Relaxed structures from a DFT study of acetylacetone (enol) adsorbed on bare Cu(111)

They can include metastable forms and reference structures, such as a clean host or a free molecule. Learned potentials proposed many of the starting structures, and made any amorphous part.

A slab (C5Cu64H8O2), relaxed in r2SCAN+rVV10 with the first 32 atoms held:
79
Lattice="10.07 0 0 -5.035 8.7209 0 0 0 27" pbc="T T F"
Cu 0 1.454 5
Cu 2.518 1.454 5
Cu 5.035 1.454 5
Cu 7.553 1.454 5
Cu -1.259 3.634 5
Cu 1.259 3.634 5
Cu 3.776 3.634 5
Cu 6.294 3.634 5
Cu -2.518 5.814 5
Cu 0 5.814 5
Cu 2.518 5.814 5
Cu 5.035 5.814 5
Cu -3.776 7.994 5
Cu -1.259 7.994 5
Cu 1.259 7.994 5
Cu 3.776 7.994 5
Cu 1.259 0.727 7.056
Cu 3.776 0.727 7.056
Cu 6.294 0.727 7.056
Cu 8.811 0.727 7.056
Cu 0 2.907 7.056
Cu 2.518 2.907 7.056
Cu 5.035 2.907 7.056
Cu 7.553 2.907 7.056
Cu -1.259 5.087 7.056
Cu 1.259 5.087 7.056
Cu 3.776 5.087 7.056
Cu 6.294 5.087 7.056
Cu -2.518 7.267 7.056
Cu 0 7.267 7.056
Cu 2.518 7.267 7.056
Cu 5.035 7.267 7.056
Cu 2.481 0.02 9.095
Cu 4.996 0.018 9.087
Cu 7.515 0.018 9.088
Cu 10.034 0.022 9.096
Cu 1.222 2.2 9.097
Cu 3.739 2.2 9.091
Cu 6.257 2.203 9.094
Cu 8.775 2.201 9.096
Cu -0.036 4.383 9.092
Cu 2.48 4.379 9.09
Cu 4.998 4.394 9.13
Cu 7.515 4.38 9.096
Cu -1.295 6.564 9.088
Cu 1.219 6.564 9.084
Cu 3.752 6.557 9.117
Cu 6.244 6.557 9.121
Cu -0.046 1.483 11.132
Cu 2.47 1.478 11.133
Cu 4.986 1.47 11.108
Cu 7.509 1.472 11.122
Cu 3.712 3.644 11.116
Cu 6.262 3.643 11.127
Cu -1.296 3.659 11.123
Cu 1.207 3.658 11.128
Cu -2.546 5.843 11.108
Cu -0.049 5.841 11.126
Cu 2.448 5.838 11.092
Cu -3.817 8.037 11.123
Cu -1.303 8.02 11.129
Cu 1.209 8.022 11.119
Cu 3.723 8.036 11.117
Cu 4.988 5.851 11.238
O 5.004 5.824 13.505
H 6.057 4.67 13.619
H 2.021 5.813 13.588
H 5.508 1.174 13.727
O 6.302 3.707 13.833
C 4.014 5.281 14.088
H 2.993 7.147 14.231
C 5.2 3.168 14.322
C 2.782 6.085 14.337
C 4.053 3.915 14.476
C 5.317 1.732 14.655
H 3.177 3.455 14.91
H 4.411 1.349 15.118
H 6.179 1.566 15.305
H 2.356 5.865 15.317

A slab (C5Cu64H8O2), relaxed in r2SCAN+rVV10 with the first 32 atoms held:
79
Lattice="10.07 0 0 -5.035 8.7209 0 0 0 27" pbc="T T F"
Cu 0 1.454 5
Cu 2.518 1.454 5
Cu 5.035 1.454 5
Cu 7.553 1.454 5
Cu -1.259 3.634 5
Cu 1.259 3.634 5
Cu 3.776 3.634 5
Cu 6.294 3.634 5
Cu -2.518 5.814 5
Cu 0 5.814 5
Cu 2.518 5.814 5
Cu 5.035 5.814 5
Cu -3.776 7.994 5
Cu -1.259 7.994 5
Cu 1.259 7.994 5
Cu 3.776 7.994 5
Cu 1.259 0.727 7.056
Cu 3.776 0.727 7.056
Cu 6.294 0.727 7.056
Cu 8.811 0.727 7.056
Cu 0 2.907 7.056
Cu 2.518 2.907 7.056
Cu 5.035 2.907 7.056
Cu 7.553 2.907 7.056
Cu -1.259 5.087 7.056
Cu 1.259 5.087 7.056
Cu 3.776 5.087 7.056
Cu 6.294 5.087 7.056
Cu -2.518 7.267 7.056
Cu 0 7.267 7.056
Cu 2.518 7.267 7.056
Cu 5.035 7.267 7.056
Cu 2.481 0.023 9.094
Cu 5.008 0.015 9.124
Cu 7.504 0.017 9.121
Cu 10.032 0.025 9.089
Cu 1.22 2.201 9.092
Cu 3.738 2.2 9.09
Cu 6.259 2.202 9.094
Cu 8.776 2.201 9.095
Cu -0.036 4.38 9.093
Cu 2.48 4.378 9.087
Cu 4.998 4.381 9.095
Cu 7.516 4.378 9.093
Cu -1.294 6.564 9.099
Cu 1.218 6.576 9.12
Cu 3.741 6.564 9.088
Cu 6.257 6.564 9.088
Cu -0.045 1.482 11.127
Cu 2.467 1.489 11.121
Cu 4.985 1.501 11.111
Cu 7.512 1.497 11.123
Cu -1.306 3.66 11.13
Cu 1.214 3.658 11.126
Cu 3.731 3.66 11.127
Cu 6.246 3.665 11.133
Cu -2.574 5.835 11.109
Cu -0.054 5.821 11.123
Cu 2.485 5.825 11.094
Cu 4.993 5.84 11.121
Cu -3.83 8.021 11.12
Cu -1.326 8.024 11.123
Cu 3.747 8.021 11.114
Cu 1.222 8.028 11.237
O 1.192 7.994 13.517
H 3.272 6.526 13.613
H -3.128 6.173 13.707
H -0.326 8.341 13.653
O -1.285 8.079 13.87
C 1.202 6.832 14.032
H 2.447 5.091 14.296
C 2.514 6.179 14.321
C -1.218 6.831 14.292
C -0.009 6.176 14.382
C -2.524 6.225 14.625
H 0.017 5.162 14.755
H -2.414 5.223 15.032
H 2.832 6.483 15.325
H -3.068 6.865 15.324

A slab (C5Cu64H8O2), relaxed in r2SCAN+rVV10 with the first 32 atoms held:
79
Lattice="10.07 0 0 -5.035 8.7209 0 0 0 27" pbc="T T F"
Cu 0 1.454 5
Cu 2.518 1.454 5
Cu 5.035 1.454 5
Cu 7.553 1.454 5
Cu -1.259 3.634 5
Cu 1.259 3.634 5
Cu 3.776 3.634 5
Cu 6.294 3.634 5
Cu -2.518 5.814 5
Cu 0 5.814 5
Cu 2.518 5.814 5
Cu 5.035 5.814 5
Cu -3.776 7.994 5
Cu -1.259 7.994 5
Cu 1.259 7.994 5
Cu 3.776 7.994 5
Cu 1.259 0.727 7.056
Cu 3.776 0.727 7.056
Cu 6.294 0.727 7.056
Cu 8.811 0.727 7.056
Cu 0 2.907 7.056
Cu 2.518 2.907 7.056
Cu 5.035 2.907 7.056
Cu 7.553 2.907 7.056
Cu -1.259 5.087 7.056
Cu 1.259 5.087 7.056
Cu 3.776 5.087 7.056
Cu 6.294 5.087 7.056
Cu -2.518 7.267 7.056
Cu 0 7.267 7.056
Cu 2.518 7.267 7.056
Cu 5.035 7.267 7.056
Cu 2.479 0.023 9.093
Cu 4.998 0.023 9.097
Cu 7.519 0.023 9.09
Cu 10.034 0.019 9.084
Cu 1.225 2.204 9.089
Cu 3.741 2.204 9.095
Cu 6.256 2.204 9.097
Cu 8.772 2.217 9.117
Cu -0.049 4.378 9.13
Cu 2.483 4.383 9.089
Cu 4.999 4.384 9.093
Cu 7.527 4.375 9.123
Cu -1.294 6.564 9.097
Cu 1.221 6.562 9.095
Cu 3.743 6.563 9.087
Cu 6.255 6.562 9.087
Cu -0.032 1.465 11.093
Cu 2.476 1.481 11.126
Cu 4.985 1.483 11.133
Cu 7.498 1.472 11.117
Cu 1.238 3.658 11.116
Cu 3.732 3.663 11.131
Cu 6.23 3.661 11.125
Cu 2.483 5.844 11.108
Cu 4.988 5.845 11.127
Cu -2.577 5.858 11.108
Cu -0.04 5.865 11.124
Cu -3.823 8.021 11.125
Cu -1.31 8.034 11.124
Cu 1.218 8.031 11.121
Cu 3.732 8.02 11.119
Cu -1.311 3.658 11.242
H 0.169 1.163 13.527
O -1.278 3.703 13.507
H -0.844 5.201 13.611
H 2.419 6.566 13.728
O -0.151 5.916 13.823
C -0.302 3.146 14.102
C 0.88 5.262 14.325
H 8.691 1.327 14.363
C -0.348 1.677 14.354
C 0.839 3.896 14.493
C 2.042 6.114 14.657
H 1.685 3.393 14.938
H 2.842 5.543 15.121
H 0.17 1.407 15.274
H 1.732 6.937 15.305

A slab (C5Cu64H8O2), relaxed in r2SCAN+rVV10 with the first 32 atoms held:
79
Lattice="10.07 0 0 -5.035 8.7209 0 0 0 27" pbc="T T F"
Cu 0 1.454 5
Cu 2.518 1.454 5
Cu 5.035 1.454 5
Cu 7.553 1.454 5
Cu -1.259 3.634 5
Cu 1.259 3.634 5
Cu 3.776 3.634 5
Cu 6.294 3.634 5
Cu -2.518 5.814 5
Cu 0 5.814 5
Cu 2.518 5.814 5
Cu 5.035 5.814 5
Cu -3.776 7.994 5
Cu -1.259 7.994 5
Cu 1.259 7.994 5
Cu 3.776 7.994 5
Cu 1.259 0.727 7.056
Cu 3.776 0.727 7.056
Cu 6.294 0.727 7.056
Cu 8.811 0.727 7.056
Cu 0 2.907 7.056
Cu 2.518 2.907 7.056
Cu 5.035 2.907 7.056
Cu 7.553 2.907 7.056
Cu -1.259 5.087 7.056
Cu 1.259 5.087 7.056
Cu 3.776 5.087 7.056
Cu 6.294 5.087 7.056
Cu -2.518 7.267 7.056
Cu 0 7.267 7.056
Cu 2.518 7.267 7.056
Cu 5.035 7.267 7.056
Cu 2.478 0.02 9.09
Cu 4.997 0.02 9.089
Cu 7.519 0.023 9.093
Cu 10.035 0.02 9.094
Cu 1.22 2.213 9.121
Cu 3.74 2.198 9.088
Cu 6.258 2.202 9.095
Cu 8.775 2.199 9.094
Cu -0.026 4.377 9.125
Cu 2.467 4.376 9.119
Cu 5.002 4.384 9.086
Cu 7.517 4.384 9.089
Cu -1.295 6.56 9.096
Cu 1.22 6.56 9.099
Cu 3.742 6.562 9.092
Cu 6.257 6.563 9.092
Cu -0.058 1.465 11.121
Cu 2.481 1.465 11.115
Cu 4.993 1.477 11.123
Cu 7.502 1.479 11.133
Cu -1.325 3.653 11.109
Cu 3.753 3.656 11.092
Cu 6.249 3.66 11.128
Cu -2.572 5.84 11.121
Cu 4.992 5.84 11.126
Cu -0.055 5.859 11.129
Cu 2.485 5.855 11.116
Cu -3.822 8.018 11.126
Cu -1.308 8.028 11.122
Cu 1.214 8.032 11.111
Cu 3.731 8.021 11.131
Cu 1.213 3.647 11.236
H 4.123 3.486 13.545
O 1.186 3.648 13.503
H 0.174 4.836 13.621
H 0.847 8.308 13.746
O -0.04 5.805 13.84
C 2.19 4.151 14.101
H 3.122 2.246 14.31
C 3.39 3.301 14.347
C 1.078 6.303 14.338
C 2.195 5.514 14.499
C 1.01 7.741 14.675
H 3.084 5.94 14.943
H 1.926 8.09 15.145
H 3.876 3.553 15.29
H 0.15 7.937 15.318

A slab (C5Cu64H8O2), relaxed in rev-vdW-DF2 with the first 32 atoms held:
79
Lattice="10.204 0 0 -5.102 8.8369 0 0 0 27.3591" pbc="T T F"
Cu 0 1.473 5.066
Cu 2.551 1.473 5.066
Cu 5.102 1.473 5.066
Cu 7.653 1.473 5.066
Cu -1.276 3.682 5.066
Cu 1.276 3.682 5.066
Cu 3.826 3.682 5.066
Cu 6.378 3.682 5.066
Cu -2.551 5.891 5.066
Cu 0 5.891 5.066
Cu 2.551 5.891 5.066
Cu 5.102 5.891 5.066
Cu -3.826 8.1 5.066
Cu -1.276 8.1 5.066
Cu 1.276 8.1 5.066
Cu 3.826 8.1 5.066
Cu 1.276 0.737 7.15
Cu 3.826 0.737 7.15
Cu 6.378 0.737 7.15
Cu 8.928 0.737 7.15
Cu 0 2.946 7.15
Cu 2.551 2.946 7.15
Cu 5.102 2.946 7.15
Cu 7.653 2.946 7.15
Cu -1.276 5.155 7.15
Cu 1.276 5.155 7.15
Cu 3.826 5.155 7.15
Cu 6.378 5.155 7.15
Cu -2.551 7.364 7.15
Cu 0 7.364 7.15
Cu 2.552 7.364 7.15
Cu 5.102 7.364 7.15
Cu 2.518 0.02 9.215
Cu 5.066 0.018 9.207
Cu 7.618 0.019 9.209
Cu 10.171 0.021 9.216
Cu 1.241 2.229 9.216
Cu 3.791 2.229 9.211
Cu 6.344 2.232 9.213
Cu 8.895 2.229 9.215
Cu -0.034 4.439 9.213
Cu 2.515 4.436 9.209
Cu 5.068 4.448 9.239
Cu 7.618 4.437 9.217
Cu -1.31 6.649 9.21
Cu 1.238 6.65 9.204
Cu 3.801 6.646 9.227
Cu 6.335 6.646 9.232
Cu 2.493 5.916 11.242
Cu -0.042 1.501 11.28
Cu 2.508 1.498 11.28
Cu 5.057 1.49 11.256
Cu 7.612 1.493 11.272
Cu -1.312 3.706 11.275
Cu 1.23 3.707 11.279
Cu 3.77 3.699 11.268
Cu 6.342 3.697 11.279
Cu -2.58 5.918 11.262
Cu -0.043 5.917 11.276
Cu 5.061 5.927 11.346
Cu -3.863 8.137 11.274
Cu -1.315 8.126 11.278
Cu 1.231 8.127 11.269
Cu 3.78 8.137 11.266
H 2.292 6.428 13.698
H 5.327 1.261 13.943
H 6.031 4.778 13.923
O 5.084 5.967 13.869
O 6.248 3.777 14.111
C 4.046 5.459 14.412
C 5.117 3.272 14.583
C 2.857 6.336 14.65
C 4.002 4.074 14.752
C 5.161 1.818 14.885
H 3.185 7.349 14.922
H 3.092 3.645 15.167
H 4.228 1.469 15.342
H 2.176 5.927 15.407
H 6.014 1.592 15.542

A slab (C5Cu64H8O2), relaxed in vdW-DF2 with the first 32 atoms held:
79
Lattice="10.6168 0 0 -5.3084 9.1944 0 0 0 28.4661" pbc="T T F"
Cu 0 1.533 5.271
Cu 2.655 1.533 5.271
Cu 5.308 1.533 5.271
Cu 7.963 1.533 5.271
Cu -1.327 3.831 5.271
Cu 1.327 3.831 5.271
Cu 3.981 3.831 5.271
Cu 6.636 3.831 5.271
Cu -2.655 6.13 5.271
Cu 0 6.13 5.271
Cu 2.655 6.13 5.271
Cu 5.308 6.13 5.271
Cu -3.981 8.428 5.271
Cu -1.327 8.428 5.271
Cu 1.327 8.428 5.271
Cu 3.981 8.428 5.271
Cu 1.327 0.766 7.439
Cu 3.981 0.766 7.439
Cu 6.636 0.766 7.439
Cu 9.289 0.766 7.439
Cu 0 3.065 7.439
Cu 2.655 3.065 7.439
Cu 5.308 3.065 7.439
Cu 7.963 3.065 7.439
Cu -1.327 5.363 7.439
Cu 1.327 5.363 7.439
Cu 3.981 5.363 7.439
Cu 6.636 5.363 7.439
Cu -2.655 7.662 7.439
Cu 0 7.662 7.439
Cu 2.655 7.662 7.439
Cu 5.308 7.662 7.439
Cu 2.631 0.014 9.588
Cu 5.284 0.012 9.582
Cu 7.939 0.014 9.584
Cu 10.595 0.015 9.589
Cu 1.303 2.312 9.589
Cu 3.957 2.312 9.585
Cu 6.614 2.314 9.586
Cu 9.267 2.313 9.589
Cu -0.023 4.611 9.587
Cu 2.63 4.609 9.582
Cu 5.285 4.614 9.598
Cu 7.94 4.611 9.589
Cu -1.35 6.91 9.585
Cu 1.301 6.911 9.581
Cu 3.962 6.91 9.589
Cu 6.611 6.91 9.594
Cu -0.023 1.548 11.747
Cu 2.631 1.548 11.744
Cu 5.285 1.541 11.726
Cu 7.94 1.544 11.742
Cu -1.347 3.845 11.745
Cu 1.302 3.845 11.745
Cu 3.95 3.843 11.738
Cu 6.617 3.842 11.741
Cu -2.671 6.146 11.737
Cu -0.023 6.144 11.744
Cu 2.622 6.144 11.716
Cu -4.002 8.449 11.744
Cu -1.349 8.443 11.744
Cu 1.303 8.443 11.739
Cu 3.954 8.448 11.737
Cu 5.287 6.152 11.755
H 5.508 1.485 14.607
H 6.327 4.951 14.839
O 5.275 6.285 14.835
H 2.099 6.128 14.859
O 6.439 3.96 14.97
H 3.118 7.581 15.059
C 4.201 5.725 15.191
C 5.225 3.48 15.307
C 4.124 4.298 15.416
C 2.947 6.56 15.399
C 5.208 1.998 15.529
H 3.175 3.858 15.692
H 4.218 1.65 15.82
H 5.934 1.726 16.299
H 2.685 6.572 16.462
